Relaxed crystal structures

Hf3Ge (P42/n), relaxed in r2SCAN+rVV10:
{"group": "P4_2/n", "origin": 2, "cell": {"a": 10.9, "c": 5.398}, "sites": [["Hf", "8g", 0.034, 0.5686, 0.2447], ["Hf", "8g", 0.1096, 0.2224, 0.0285], ["Hf", "8g", 0.1429, 0.6678, 0.7242], ["Ge", "8g", 0.0463, 0.2088, 0.536]]}

Ta3Si (P42/n), relaxed in r2SCAN+rVV10:
{"group": "P4_2/n", "origin": 2, "cell": {"a": 10.146, "c": 5.18}, "sites": [["Ta", "8g", 0.0364, 0.5627, 0.236], ["Ta", "8g", 0.1039, 0.2314, 0.0244], ["Ta", "8g", 0.1496, 0.6642, 0.7192], ["Si", "8g", 0.045, 0.2196, 0.5308]]}

Zr3Ge (P42/n), relaxed in r2SCAN+rVV10:
{"group": "P4_2/n", "origin": 2, "cell": {"a": 11.076, "c": 5.459}, "sites": [["Zr", "8g", 0.0342, 0.57, 0.2427], ["Zr", "8g", 0.1105, 0.223, 0.0287], ["Zr", "8g", 0.1434, 0.6682, 0.7173], ["Ge", "8g", 0.0454, 0.2083, 0.5371]]}

Nb3Si (P42/n), relaxed in r2SCAN+rVV10:
{"group": "P4_2/n", "origin": 2, "cell": {"a": 10.207, "c": 5.193}, "sites": [["Nb", "8g", 0.0364, 0.5599, 0.2354], ["Nb", "8g", 0.1042, 0.2338, 0.0237], ["Nb", "8g", 0.153, 0.6652, 0.7161], ["Si", "8g", 0.0443, 0.2219, 0.5301]]}

Hf3Si (P42/n), relaxed in r2SCAN+rVV10:
{"group": "P4_2/n", "origin": 2, "cell": {"a": 10.815, "c": 5.366}, "sites": [["Hf", "8g", 0.0334, 0.5695, 0.2426], ["Hf", "8g", 0.1113, 0.2217, 0.0274], ["Hf", "8g", 0.1413, 0.6676, 0.724], ["Si", "8g", 0.0454, 0.2078, 0.5362]]}

Hf3Sn (P42/n), relaxed in r2SCAN+rVV10:
{"group": "P4_2/n", "origin": 2, "cell": {"a": 11.222, "c": 5.66}, "sites": [["Hf", "8g", 0.0332, 0.5642, 0.2547], ["Hf", "8g", 0.0994, 0.2236, 0.0347], ["Hf", "8g", 0.1465, 0.6682, 0.7193], ["Sn", "8g", 0.0488, 0.2105, 0.5365]]}

Ta3Ge (P42/n), relaxed in PBEsol:
{"group": "P4_2/n", "origin": 2, "cell": {"a": 10.207, "c": 5.211}, "sites": [["Ta", "8g", 0.0375, 0.5615, 0.2361], ["Ta", "8g", 0.1007, 0.2328, 0.0294], ["Ta", "8g", 0.1514, 0.6649, 0.7177], ["Ge", "8g", 0.0462, 0.2218, 0.5331]]}

Ta3Si (P42/n), relaxed in PBEsol:
{"group": "P4_2/n", "origin": 2, "cell": {"a": 10.125, "c": 5.159}, "sites": [["Ta", "8g", 0.0366, 0.5622, 0.2366], ["Ta", "8g", 0.1036, 0.2322, 0.0247], ["Ta", "8g", 0.1502, 0.6643, 0.7195], ["Si", "8g", 0.045, 0.2204, 0.5305]]}
